Relaxed structures from a DFT study of interstitial Fe inside the layer in free-standing monolayer 2H-MoTe2

They can include metastable forms and reference structures, such as a clean host or a free molecule. Learned potentials proposed many of the starting structures, and made any amorphous part.

A slab (FeMo36Te72, charge -1, net moment 5 μB), relaxed in HSE06:
109
Lattice="21.0747 0 0 -10.5374 18.2512 0 0 0 20" pbc="T T F"
Te -1.758 5.248 8.088
Te -8.625 17.147 8.086
Te 5.115 17.15 8.087
Te 3.533 1.997 8.223
Te 7.036 2.027 8.21
Te 10.527 2.028 8.21
Te 14.03 2 8.223
Te 1.739 5.102 8.224
Te 5.26 5.065 8.226
Te 8.78 5.072 8.217
Te 12.301 5.066 8.227
Te 15.82 5.103 8.223
Te 3.516 8.121 8.21
Te 7.026 8.111 8.216
Te 10.535 8.111 8.216
Te 14.045 8.121 8.211
Te -3.521 8.166 8.221
Te 0.007 8.167 8.219
Te 5.263 11.145 8.209
Te 12.3 11.144 8.21
Te -5.259 11.158 8.209
Te -1.756 11.174 8.205
Te 1.747 11.159 8.209
Te 8.781 11.163 8.225
Te -6.98 14.161 8.219
Te -3.493 14.184 8.205
Te -0.018 14.185 8.204
Te 3.469 14.162 8.217
Te 6.989 14.194 8.222
Te 10.574 14.192 8.221
Te -5.215 17.216 8.218
Te -1.755 17.227 8.209
Te 1.705 17.218 8.219
Te 0.02 2.039 8.282
Te 17.544 2.041 8.287
Te 8.784 17.215 8.284
Mo 7.054 0.002 10.002
Mo 10.509 0.003 10.002
Fe 19.321 1.014 9.995
Mo 5.286 3.023 10.001
Mo 8.781 3.043 10.002
Mo 12.276 3.023 10.002
Mo 1.817 3.076 10
Mo 15.745 3.079 10
Mo -1.753 3.449 10
Mo -3.465 6.144 10.002
Mo -0.052 6.148 10.001
Mo 3.504 6.109 10.001
Mo 7.024 6.084 10.002
Mo 10.536 6.085 10.003
Mo 14.057 6.109 10.003
Mo 1.772 9.15 10.002
Mo 5.269 9.126 10.001
Mo 8.781 9.126 10.002
Mo 12.292 9.125 10.003
Mo -1.755 9.176 10.003
Mo 15.79 9.15 10.004
Mo -7.011 12.141 10.003
Mo 3.5 12.143 10.001
Mo -3.503 12.173 10.004
Mo -0.009 12.173 10.003
Mo 6.999 12.163 10
Mo 10.563 12.162 10
Mo 8.784 15.138 9.998
Mo -8.702 15.221 10
Mo -5.224 15.184 10.003
Mo -1.755 15.199 10.003
Mo 1.713 15.185 10.002
Mo 5.189 15.223 9.999
Mo -10.183 18.048 9.998
Mo 6.676 18.048 9.998
Mo -6.995 18.174 10
Mo 3.484 18.179 10
Te 0.018 2.037 11.713
Te 17.546 2.038 11.71
Te 8.784 17.216 11.709
Te 3.531 1.996 11.777
Te 7.035 2.028 11.794
Te 10.527 2.028 11.794
Te 14.031 1.999 11.778
Te 1.738 5.1 11.778
Te 5.259 5.065 11.778
Te 8.78 5.072 11.788
Te 12.301 5.066 11.778
Te 15.821 5.101 11.78
Te 3.517 8.121 11.794
Te 7.026 8.111 11.787
Te 10.535 8.111 11.788
Te 14.044 8.121 11.795
Te -3.52 8.165 11.786
Te 0.008 8.166 11.786
Te 5.264 11.146 11.793
Te 12.298 11.145 11.794
Te -5.26 11.158 11.798
Te -1.756 11.174 11.802
Te 1.749 11.159 11.796
Te 8.781 11.164 11.776
Te -6.982 14.162 11.784
Te -3.494 14.185 11.802
Te -0.017 14.186 11.802
Te 3.471 14.163 11.784
Te 6.99 14.195 11.776
Te 10.573 14.193 11.778
Te -5.217 17.217 11.785
Te -1.755 17.228 11.797
Te 1.707 17.218 11.784
Te -1.757 5.246 11.914
Te -8.628 17.147 11.912
Te 5.117 17.15 11.911

A slab (FeMo36Te72, charge -1, net moment 5 μB), relaxed in HSE06:
109
Lattice="21.0747 0 0 -10.5374 18.2512 0 0 0 20" pbc="T T F"
Te 1.77 5.217 8.148
Te -1.76 5.263 8.12
Te -6.918 14.145 8.142
Te 5.1 17.139 8.118
Te -5.14 17.175 8.141
Te 7.036 2.016 8.223
Te 10.544 2.035 8.208
Te 14.064 2.013 8.216
Te 0.014 2.247 8.19
Te 5.264 5.082 8.221
Te 8.782 5.073 8.217
Te 12.302 5.07 8.223
Te 15.825 5.064 8.219
Te 7.033 8.115 8.208
Te 10.539 8.124 8.22
Te 14.048 8.111 8.207
Te -3.526 8.156 8.213
Te 0.011 8.182 8.213
Te 3.529 8.152 8.205
Te -5.255 11.147 8.207
Te 5.252 11.138 8.209
Te -1.75 11.163 8.198
Te 1.743 11.161 8.198
Te 8.773 11.169 8.219
Te 12.306 11.165 8.218
Te 3.445 14.149 8.203
Te 6.899 14.138 8.152
Te -3.468 14.173 8.217
Te -0.006 14.178 8.196
Te -8.658 17.146 8.207
Te 8.67 17.122 8.233
Te -1.724 17.225 8.203
Te 1.718 17.223 8.217
Te 3.505 1.995 8.291
Te 17.646 1.961 8.31
Te 10.545 14.242 8.284
Mo 10.531 0.009 10
Fe 1.31 0.717 10
Mo 19.626 0.839 10
Mo 8.799 3.041 10
Mo 12.307 3.028 10
Mo 15.808 3.037 10
Mo 5.292 3.054 10
Mo 1.779 3.32 10
Mo -1.705 3.425 10
Mo -3.503 6.132 10
Mo 3.503 6.148 10
Mo 7.026 6.097 10
Mo 10.54 6.089 10
Mo 14.07 6.088 10
Mo -0.001 6.165 10
Mo 5.278 9.127 10
Mo 8.772 9.135 10
Mo 12.309 9.128 10
Mo 15.793 9.134 10
Mo -1.757 9.163 10
Mo 1.773 9.165 10
Mo -3.49 12.146 10
Mo 3.483 12.142 10
Mo 10.542 12.145 10
Mo -6.982 12.168 10
Mo -0.004 12.166 10
Mo 6.98 12.163 10
Mo -8.561 15.073 10
Mo 8.573 15.057 10
Mo -5.207 15.194 10
Mo -1.719 15.199 10
Mo 1.719 15.18 10
Mo 5.157 15.175 10
Mo 6.727 17.985 10
Mo -6.778 18.091 10
Mo -3.463 18.206 10
Mo 3.48 18.222 10
Te 3.505 1.995 11.709
Te 17.646 1.961 11.69
Te 10.545 14.242 11.717
Te 7.036 2.016 11.777
Te 10.544 2.035 11.792
Te 14.064 2.013 11.784
Te 0.014 2.246 11.81
Te 5.264 5.082 11.779
Te 8.782 5.073 11.783
Te 12.302 5.07 11.777
Te 15.825 5.064 11.781
Te 7.033 8.115 11.792
Te 10.539 8.124 11.78
Te 14.048 8.111 11.793
Te -3.526 8.156 11.787
Te 0.011 8.182 11.787
Te 3.529 8.152 11.795
Te -5.255 11.147 11.793
Te 5.252 11.138 11.791
Te -1.75 11.163 11.802
Te 1.743 11.161 11.802
Te 8.773 11.169 11.782
Te 12.306 11.165 11.782
Te 3.445 14.149 11.797
Te 6.899 14.138 11.848
Te -3.468 14.173 11.783
Te -0.006 14.178 11.804
Te -8.657 17.146 11.793
Te 8.67 17.122 11.767
Te -1.724 17.225 11.797
Te 1.718 17.223 11.783
Te 1.77 5.217 11.852
Te -1.759 5.263 11.88
Te -6.917 14.145 11.859
Te 5.1 17.139 11.882
Te -5.14 17.175 11.859

A slab (FeMo36Te72, charge -1, net moment 1 μB), relaxed in HSE06:
109
Lattice="21.0747 0 0 -10.5374 18.2512 0 0 0 20" pbc="T T F"
Te -1.74 5.229 8.113
Te 1.751 5.189 8.141
Te -8.651 17.111 8.088
Te 5.142 17.167 8.109
Te 7.014 2.023 8.196
Te 10.521 2.026 8.204
Te 14.037 2.006 8.22
Te 5.237 5.067 8.23
Te 8.765 5.062 8.22
Te 12.296 5.059 8.218
Te 15.823 5.09 8.22
Te 7.02 8.106 8.203
Te 10.53 8.097 8.208
Te 14.045 8.111 8.208
Te -3.518 8.154 8.208
Te 0.005 8.177 8.222
Te 3.522 8.153 8.208
Te -5.257 11.147 8.2
Te 8.774 11.146 8.227
Te 12.298 11.129 8.201
Te -1.753 11.179 8.201
Te 1.751 11.176 8.195
Te 5.262 11.155 8.2
Te -6.987 14.149 8.228
Te -3.493 14.181 8.194
Te -0.009 14.195 8.198
Te 3.487 14.18 8.223
Te 7 14.183 8.203
Te 10.55 14.163 8.21
Te -5.221 17.201 8.191
Te -1.764 17.231 8.216
Te 1.714 17.228 8.208
Te 0.082 2.04 8.318
Te 3.481 1.979 8.284
Te 17.562 2.05 8.282
Te 8.775 17.192 8.279
Mo 7.024 0.004 9.998
Mo 10.519 0.005 9.997
Fe 19.363 0.998 10.012
Mo 5.293 3.022 9.999
Mo 8.766 3.023 9.997
Mo 12.275 3.021 9.997
Mo 15.763 3.068 9.999
Mo 1.812 3.298 10.001
Mo -1.749 3.395 10.002
Mo -3.468 6.14 9.998
Mo -0.009 6.145 10
Mo 3.475 6.143 9.999
Mo 7.006 6.093 9.997
Mo 10.534 6.075 9.996
Mo 14.056 6.094 9.997
Mo -5.277 9.139 9.996
Mo 5.283 9.143 9.997
Mo 8.773 9.104 9.996
Mo 12.285 9.113 9.995
Mo -1.768 9.176 9.997
Mo 1.773 9.179 9.997
Mo 3.502 12.149 9.997
Mo 10.561 12.146 9.996
Mo 14.063 12.116 9.996
Mo -3.506 12.172 9.996
Mo 0.002 12.182 9.996
Mo 6.992 12.17 9.997
Mo 8.769 15.114 9.999
Mo -8.752 15.178 9.998
Mo -5.21 15.189 9.997
Mo -1.756 15.19 9.996
Mo 1.721 15.205 9.997
Mo 5.237 15.22 9.998
Mo -10.224 17.981 10.002
Mo -7.004 18.069 9.999
Mo 6.726 18.095 10.001
Mo 3.486 18.19 9.998
Te 0.085 2.042 11.689
Te 3.483 1.978 11.716
Te 17.558 2.052 11.723
Te 8.774 17.188 11.725
Te 7.016 2.023 11.8
Te 10.521 2.026 11.79
Te 14.035 2.006 11.777
Te 5.238 5.068 11.766
Te 8.766 5.063 11.774
Te 12.296 5.06 11.775
Te 15.822 5.092 11.776
Te 7.021 8.107 11.79
Te 10.531 8.097 11.784
Te 14.045 8.112 11.783
Te -3.519 8.156 11.786
Te 0.005 8.179 11.774
Te 3.523 8.155 11.788
Te -5.257 11.147 11.792
Te 8.774 11.145 11.766
Te 12.299 11.128 11.79
Te -1.754 11.179 11.791
Te 1.751 11.177 11.799
Te 5.262 11.155 11.793
Te -6.986 14.147 11.765
Te -3.492 14.18 11.799
Te -0.01 14.195 11.795
Te 3.486 14.179 11.772
Te 6.999 14.181 11.793
Te 10.551 14.161 11.786
Te -5.219 17.199 11.805
Te -1.764 17.23 11.778
Te 1.713 17.228 11.787
Te -1.741 5.232 11.887
Te 1.751 5.192 11.859
Te -8.649 17.108 11.912
Te 5.14 17.166 11.889

A slab (FeMo36Te72, charge -2, net moment 2 μB), relaxed in r2SCAN+rVV10:
109
Lattice="21.2375 0 0 -10.6187 18.3922 0 0 0 20" pbc="T T F"
Te -1.768 5.273 8.084
Te -8.707 17.29 8.083
Te 5.174 17.293 8.093
Te 3.559 2.015 8.215
Te 7.092 2.043 8.204
Te 10.618 2.044 8.205
Te 14.153 2.018 8.219
Te 1.755 5.14 8.214
Te 5.303 5.105 8.219
Te 8.853 5.111 8.213
Te 12.403 5.106 8.217
Te 15.952 5.134 8.218
Te -3.544 8.225 8.214
Te 0.008 8.223 8.217
Te 3.545 8.186 8.204
Te 7.083 8.177 8.213
Te 10.62 8.175 8.209
Te 14.16 8.183 8.207
Te -5.296 11.247 8.199
Te 1.765 11.249 8.201
Te 5.309 11.239 8.205
Te 12.397 11.237 8.206
Te -1.766 11.262 8.197
Te 8.854 11.253 8.217
Te -7.038 14.276 8.213
Te -3.519 14.297 8.196
Te -0.012 14.298 8.198
Te 3.506 14.28 8.212
Te 7.054 14.313 8.219
Te 10.651 14.313 8.217
Te -5.263 17.353 8.216
Te -1.764 17.362 8.201
Te 1.731 17.354 8.212
Te 17.688 2.044 8.277
Te 0.014 2.052 8.294
Te 8.843 17.362 8.277
Mo 7.114 0 10
Mo 10.599 0.001 10.001
Fe 19.487 1.033 9.986
Mo 5.331 3.049 10.001
Mo 1.848 3.11 10
Mo 8.855 3.063 10.001
Mo 12.38 3.054 10.001
Mo 15.89 3.088 10
Mo -1.806 3.452 10
Mo 7.079 6.131 10.001
Mo 10.628 6.132 10.001
Mo -3.476 6.186 10.001
Mo -0.06 6.178 10.001
Mo 3.536 6.157 10.001
Mo 14.169 6.151 10.001
Mo -5.319 9.227 10.001
Mo -1.769 9.249 10.001
Mo 1.787 9.226 10.001
Mo 5.31 9.202 10.001
Mo 8.854 9.203 10.001
Mo 12.39 9.197 10.001
Mo -7.058 12.238 10
Mo 3.53 12.243 10.001
Mo -3.528 12.269 10
Mo -0.004 12.268 10
Mo 7.065 12.26 10
Mo 10.642 12.261 10
Mo -5.264 15.301 10
Mo -1.767 15.32 10
Mo 1.734 15.306 10
Mo 8.85 15.283 9.999
Mo -8.77 15.354 10
Mo 5.241 15.353 10
Mo -10.302 18.167 10
Mo 6.765 18.212 10.001
Mo -7.068 18.316 10
Mo 3.527 18.32 10
Te 0.011 2.05 11.7
Te 17.691 2.043 11.719
Te 8.844 17.364 11.718
Te 3.558 2.015 11.786
Te 7.092 2.043 11.798
Te 10.618 2.044 11.796
Te 14.154 2.018 11.782
Te 1.754 5.138 11.787
Te 5.303 5.105 11.783
Te 8.853 5.111 11.789
Te 12.403 5.106 11.784
Te 15.952 5.133 11.783
Te -3.544 8.225 11.788
Te 0.007 8.223 11.784
Te 3.545 8.186 11.797
Te 7.083 8.177 11.789
Te 10.62 8.175 11.792
Te 14.16 8.183 11.795
Te -5.296 11.248 11.802
Te 1.765 11.249 11.8
Te 5.309 11.239 11.796
Te 12.397 11.237 11.795
Te -1.766 11.262 11.804
Te 8.854 11.254 11.784
Te -7.038 14.277 11.787
Te -3.519 14.298 11.804
Te -0.013 14.298 11.803
Te 3.507 14.28 11.789
Te 7.055 14.313 11.782
Te 10.651 14.314 11.783
Te -5.264 17.353 11.784
Te -1.764 17.362 11.8
Te 1.731 17.354 11.789
Te -1.768 5.272 11.917
Te -8.707 17.29 11.916
Te 5.174 17.293 11.908

A slab (FeMo36Te72, charge -2, net moment 4 μB), relaxed in r2SCAN+rVV10:
109
Lattice="21.2375 0 0 -10.6187 18.3922 0 0 0 20" pbc="T T F"
Te -1.763 5.318 8.108
Te 1.789 5.275 8.12
Te -5.225 17.31 8.124
Te 5.174 17.259 8.106
Te 7.07 2.02 8.214
Te 10.628 2.03 8.204
Te 14.19 1.991 8.216
Te 0.029 2.266 8.192
Te 5.295 5.104 8.215
Te 8.853 5.088 8.216
Te 12.42 5.08 8.219
Te 15.991 5.09 8.234
Te 10.63 8.15 8.207
Te -3.548 8.247 8.192
Te 3.558 8.218 8.202
Te 7.087 8.157 8.205
Te 14.17 8.157 8.208
Te 0.007 8.254 8.218
Te -5.302 11.243 8.193
Te 5.295 11.219 8.191
Te 8.84 11.217 8.223
Te 12.404 11.22 8.217
Te -1.768 11.268 8.193
Te 1.758 11.254 8.19
Te 7.017 14.247 8.189
Te -7.051 14.285 8.202
Te -3.526 14.288 8.209
Te -0.013 14.292 8.19
Te 3.495 14.257 8.209
Te 10.617 14.254 8.189
Te -8.83 17.31 8.244
Te 1.732 17.338 8.203
Te -1.76 17.353 8.206
Te 3.492 2.002 8.291
Te 17.818 1.955 8.298
Te 8.804 17.244 8.255
Fe 1.345 0.817 9.997
Mo 19.81 0.87 9.999
Mo 8.857 3.038 10
Mo 12.408 3.025 10
Mo 15.951 3.02 10
Mo 5.312 3.06 10
Mo 1.785 3.395 9.999
Mo -1.719 3.472 9.999
Mo 7.075 6.121 10
Mo 10.636 6.107 10
Mo 14.195 6.117 10
Mo -3.476 6.239 10
Mo 0.022 6.204 10
Mo 3.524 6.193 10
Mo -5.312 9.218 10
Mo 1.79 9.247 10
Mo 5.325 9.202 10
Mo 8.855 9.162 10
Mo 12.4 9.166 10
Mo -1.786 9.258 10
Mo -7.038 12.243 10
Mo -3.533 12.249 10
Mo 3.522 12.222 10
Mo 7.026 12.227 10
Mo 10.626 12.234 10
Mo -0.004 12.269 10
Mo 8.805 15.135 10
Mo 12.393 15.2 9.999
Mo -5.268 15.335 10
Mo -1.755 15.306 10
Mo 1.73 15.295 10
Mo 5.242 15.293 10
Mo 6.802 18.121 10
Mo -6.88 18.21 9.999
Mo -3.533 18.343 10
Mo 3.515 18.302 10
Mo -0.006 18.382 10
Te 3.492 2.002 11.707
Te 17.819 1.955 11.701
Te 8.805 17.245 11.743
Te 7.069 2.02 11.786
Te 10.628 2.03 11.796
Te 14.191 1.991 11.784
Te 0.03 2.265 11.805
Te 5.294 5.104 11.784
Te 8.852 5.088 11.784
Te 12.42 5.08 11.782
Te 15.992 5.089 11.766
Te 10.63 8.15 11.793
Te -3.548 8.247 11.808
Te 3.558 8.218 11.798
Te 7.087 8.156 11.796
Te 14.171 8.157 11.793
Te 0.007 8.254 11.782
Te -5.302 11.243 11.808
Te 5.295 11.219 11.809
Te 8.84 11.217 11.777
Te 12.404 11.22 11.783
Te -1.768 11.268 11.808
Te 1.758 11.254 11.81
Te 7.017 14.247 11.811
Te -7.051 14.285 11.798
Te -3.527 14.288 11.792
Te -0.013 14.292 11.81
Te 3.495 14.258 11.791
Te 10.617 14.255 11.81
Te -8.831 17.312 11.752
Te 1.732 17.338 11.797
Te -1.761 17.353 11.794
Te -1.763 5.317 11.892
Te 1.789 5.274 11.879
Te -5.225 17.311 11.875
Te 5.175 17.259 11.894

A slab (FeMo36Te72, charge -2, net moment 2 μB), relaxed in HSE06:
109
Lattice="21.0747 0 0 -10.5374 18.2512 0 0 0 20" pbc="T T F"
Te -1.735 5.236 8.1
Te 1.753 5.189 8.137
Te -8.631 17.115 8.079
Te 5.119 17.155 8.104
Te 7.015 2.026 8.199
Te 10.523 2.03 8.21
Te 14.038 2.001 8.224
Te 5.24 5.072 8.237
Te 8.771 5.069 8.221
Te 12.307 5.063 8.221
Te 15.847 5.101 8.237
Te 7.026 8.115 8.207
Te 10.538 8.106 8.219
Te 14.054 8.114 8.209
Te -3.51 8.171 8.199
Te 0.006 8.175 8.235
Te 3.524 8.155 8.205
Te -5.249 11.15 8.21
Te 12.304 11.139 8.204
Te -1.749 11.181 8.197
Te 1.748 11.173 8.196
Te 5.262 11.158 8.207
Te 8.78 11.162 8.224
Te -6.962 14.143 8.212
Te -3.486 14.181 8.194
Te -0.016 14.191 8.2
Te 3.467 14.171 8.216
Te 6.983 14.19 8.212
Te 10.575 14.188 8.237
Te -5.216 17.201 8.203
Te -1.763 17.233 8.214
Te 1.704 17.221 8.21
Te 0.074 2.036 8.334
Te 3.478 1.986 8.28
Te 17.557 2.028 8.292
Te 8.762 17.197 8.283
Mo 7.036 0.007 9.999
Mo 10.514 0.004 9.998
Fe 19.365 1.006 10.013
Mo 5.291 3.022 9.999
Mo 8.765 3.031 9.999
Mo 12.276 3.027 9.999
Mo 15.762 3.062 10.001
Mo 1.819 3.309 10.001
Mo -1.772 3.428 10.001
Mo -0.007 6.13 10
Mo 3.472 6.15 9.999
Mo 7.015 6.099 9.999
Mo 10.541 6.075 9.999
Mo 14.06 6.105 9.999
Mo -3.426 6.18 10
Mo -5.267 9.135 9.999
Mo 5.28 9.14 9.999
Mo 8.775 9.123 9.998
Mo 12.302 9.124 9.998
Mo -1.775 9.189 9.999
Mo 1.781 9.18 9.999
Mo 10.566 12.142 9.999
Mo 14.07 12.128 9.998
Mo -3.489 12.176 9.998
Mo -0.002 12.178 9.998
Mo 3.492 12.151 9.998
Mo 6.996 12.166 9.999
Mo 8.752 15.129 10
Mo -8.666 15.199 9.999
Mo -5.205 15.171 9.998
Mo -1.757 15.194 9.998
Mo 1.71 15.194 9.998
Mo 5.186 15.221 9.999
Mo -10.213 17.937 10.001
Mo -7.004 18.086 10
Mo 6.703 18.064 10
Mo 3.475 18.175 9.999
Te 0.076 2.038 11.673
Te 3.48 1.986 11.72
Te 17.555 2.028 11.714
Te 8.762 17.194 11.722
Te 7.016 2.026 11.799
Te 10.522 2.03 11.787
Te 14.036 2.001 11.775
Te 5.241 5.072 11.762
Te 8.771 5.069 11.777
Te 12.307 5.063 11.777
Te 15.847 5.102 11.762
Te 7.026 8.115 11.79
Te 10.538 8.107 11.778
Te 14.054 8.115 11.789
Te -3.51 8.172 11.799
Te 0.006 8.176 11.764
Te 3.524 8.156 11.793
Te 12.304 11.139 11.793
Te -5.249 11.15 11.786
Te -1.749 11.182 11.8
Te 1.748 11.174 11.8
Te 5.262 11.158 11.789
Te 8.779 11.161 11.773
Te -6.961 14.142 11.785
Te -3.485 14.181 11.802
Te -0.017 14.191 11.796
Te 3.466 14.171 11.781
Te 6.982 14.189 11.786
Te 10.576 14.187 11.762
Te -5.215 17.2 11.794
Te -1.762 17.232 11.783
Te 1.704 17.221 11.787
Te -1.736 5.239 11.901
Te 1.754 5.191 11.864
Te -8.629 17.113 11.921
Te 5.118 17.154 11.895

A slab (FeMo36Te72, charge -2, net moment 4 μB), relaxed in HSE06:
109
Lattice="21.0747 0 0 -10.5374 18.2512 0 0 0 20" pbc="T T F"
Te 1.777 5.239 8.133
Te -1.755 5.303 8.118
Te 5.111 17.128 8.116
Te -5.169 17.182 8.135
Te 7.024 2.015 8.221
Te 10.547 2.025 8.211
Te 14.072 1.977 8.227
Te 0.004 2.292 8.199
Te 5.259 5.079 8.222
Te 8.788 5.061 8.222
Te 12.325 5.052 8.223
Te 15.87 5.067 8.246
Te 7.035 8.104 8.21
Te 10.55 8.101 8.217
Te 14.061 8.106 8.213
Te -3.521 8.203 8.192
Te 0.008 8.201 8.225
Te 3.53 8.162 8.208
Te 5.248 11.135 8.199
Te 8.769 11.144 8.23
Te 12.309 11.148 8.221
Te -5.258 11.163 8.201
Te -1.753 11.19 8.198
Te 1.742 11.173 8.194
Te 6.937 14.133 8.177
Te -6.967 14.166 8.188
Te -3.49 14.185 8.213
Te -0.016 14.186 8.195
Te 3.457 14.152 8.218
Te 10.539 14.173 8.225
Te -8.712 17.159 8.219
Te -1.742 17.227 8.212
Te 1.704 17.206 8.201
Te 3.484 1.992 8.298
Te 17.673 1.954 8.3
Te 8.702 17.119 8.269
Fe 1.305 0.774 10.001
Mo 19.63 0.874 10.001
Mo 8.793 3.027 10
Mo 12.309 3.014 10
Mo 15.82 3.006 10
Mo 5.283 3.05 10
Mo 1.782 3.364 9.999
Mo -1.724 3.469 10
Mo 7.025 6.087 10
Mo 10.557 6.07 10
Mo 14.081 6.085 10
Mo -3.446 6.223 10
Mo 0.021 6.17 9.999
Mo 3.501 6.155 9.999
Mo 5.283 9.134 10
Mo 8.784 9.104 10
Mo 12.309 9.113 10
Mo -5.269 9.153 10
Mo -1.774 9.198 10
Mo 1.776 9.186 10
Mo 3.486 12.131 10
Mo 6.963 12.14 10
Mo 10.545 12.142 10
Mo -6.981 12.157 10
Mo -3.501 12.165 10
Mo -0.003 12.18 10
Mo 8.67 15.025 10
Mo -8.698 15.085 10
Mo -5.217 15.215 10
Mo -1.739 15.196 10
Mo 1.705 15.187 10
Mo 5.194 15.174 10
Mo 6.721 17.999 10
Mo -6.811 18.075 10
Mo -3.493 18.212 10
Mo -0.005 18.249 10
Mo 3.461 18.151 10
Te 3.484 1.993 11.701
Te 17.673 1.954 11.701
Te 8.702 17.118 11.73
Te 7.024 2.015 11.778
Te 10.547 2.025 11.789
Te 14.072 1.977 11.773
Te 0.004 2.293 11.801
Te 5.259 5.079 11.777
Te 8.788 5.061 11.777
Te 12.325 5.052 11.777
Te 15.87 5.068 11.754
Te 7.034 8.104 11.789
Te 10.55 8.101 11.782
Te 14.061 8.106 11.786
Te -3.521 8.204 11.808
Te 0.008 8.201 11.774
Te 3.53 8.162 11.791
Te 5.248 11.135 11.801
Te 8.769 11.144 11.769
Te 12.309 11.148 11.779
Te -5.258 11.163 11.798
Te -1.753 11.19 11.801
Te 1.742 11.173 11.805
Te 6.937 14.133 11.822
Te -6.967 14.166 11.811
Te -3.49 14.185 11.786
Te -0.016 14.186 11.804
Te 3.457 14.152 11.781
Te 10.539 14.173 11.774
Te -8.712 17.159 11.782
Te -1.742 17.227 11.788
Te 1.704 17.206 11.798
Te 1.777 5.239 11.866
Te -1.755 5.304 11.881
Te 5.11 17.128 11.884
Te -5.169 17.182 11.865

A slab (FeMo36Te72, charge -2, net moment 2 μB), relaxed in HSE06:
109
Lattice="21.0747 0 0 -10.5374 18.2512 0 0 0 20" pbc="T T F"
Te 1.781 5.234 8.137
Te -1.749 5.297 8.116
Te 5.103 17.124 8.116
Te -5.167 17.185 8.137
Te 7.027 2.016 8.219
Te 10.546 2.023 8.21
Te 14.066 1.968 8.225
Te 0.006 2.283 8.196
Te 12.329 5.05 8.224
Te 5.266 5.081 8.221
Te 8.793 5.061 8.222
Te 15.874 5.066 8.249
Te 7.039 8.106 8.209
Te 10.553 8.102 8.218
Te 14.062 8.106 8.211
Te -3.519 8.202 8.189
Te 0.009 8.199 8.227
Te 3.533 8.16 8.208
Te 5.25 11.134 8.202
Te 8.773 11.146 8.227
Te -5.26 11.162 8.203
Te -1.755 11.188 8.198
Te 1.741 11.17 8.194
Te 12.308 11.151 8.219
Te 3.453 14.149 8.219
Te 6.933 14.131 8.175
Te -6.97 14.168 8.187
Te -3.493 14.184 8.211
Te -0.02 14.183 8.195
Te 10.534 14.182 8.229
Te -8.709 17.165 8.209
Te -1.743 17.225 8.21
Te 1.698 17.201 8.199
Te 3.491 2 8.293
Te 17.667 1.952 8.305
Te 8.682 17.119 8.26
Fe 1.296 0.766 9.996
Mo 19.634 0.862 10
Mo 8.794 3.026 9.999
Mo 12.307 3.009 9.999
Mo 15.806 3.001 9.999
Mo 5.289 3.053 9.999
Mo 1.783 3.353 10
Mo -1.718 3.468 9.999
Mo 7.031 6.089 9.999
Mo 10.56 6.07 9.999
Mo 14.083 6.089 9.999
Mo -3.434 6.225 9.999
Mo 0.024 6.165 10
Mo 3.507 6.154 10
Mo -5.269 9.15 9.999
Mo 5.287 9.131 10
Mo 8.786 9.108 9.999
Mo 12.312 9.117 9.999
Mo -1.775 9.197 9.999
Mo 1.779 9.183 10
Mo 3.485 12.129 10
Mo 6.97 12.141 10
Mo 10.544 12.145 9.999
Mo -6.985 12.159 9.999
Mo -3.502 12.166 9.999
Mo -0.005 12.177 10
Mo 8.656 15.032 10
Mo -8.698 15.098 9.998
Mo -5.22 15.214 9.998
Mo -1.742 15.194 9.999
Mo 1.699 15.184 10
Mo 5.191 15.169 10
Mo 6.711 17.993 10
Mo -6.814 18.091 9.997
Mo 3.453 18.14 10
Mo -3.489 18.214 9.999
Mo -0.007 18.247 9.999
Te 3.492 1.998 11.703
Te 17.667 1.953 11.694
Te 15.874 5.066 11.749
Te 8.682 17.119 11.74
Te 7.027 2.016 11.779
Te 10.546 2.023 11.789
Te 14.067 1.969 11.774
Te 0.005 2.285 11.803
Te 5.266 5.08 11.777
Te 8.793 5.061 11.777
Te 12.329 5.05 11.774
Te 7.039 8.106 11.79
Te 10.553 8.102 11.781
Te 14.062 8.106 11.787
Te -3.519 8.202 11.809
Te 0.009 8.199 11.772
Te 3.533 8.16 11.791
Te 5.25 11.134 11.798
Te 8.774 11.146 11.772
Te -5.26 11.162 11.795
Te -1.755 11.188 11.801
Te 1.741 11.17 11.805
Te 12.308 11.151 11.779
Te 3.453 14.149 11.78
Te 6.933 14.131 11.825
Te -6.97 14.168 11.809
Te -3.494 14.185 11.786
Te -0.02 14.183 11.804
Te 10.535 14.183 11.769
Te -8.71 17.166 11.784
Te -1.744 17.225 11.788
Te 1.698 17.201 11.8
Te 1.781 5.234 11.862
Te -1.75 5.297 11.883
Te 5.103 17.124 11.884
Te -5.169 17.186 11.859
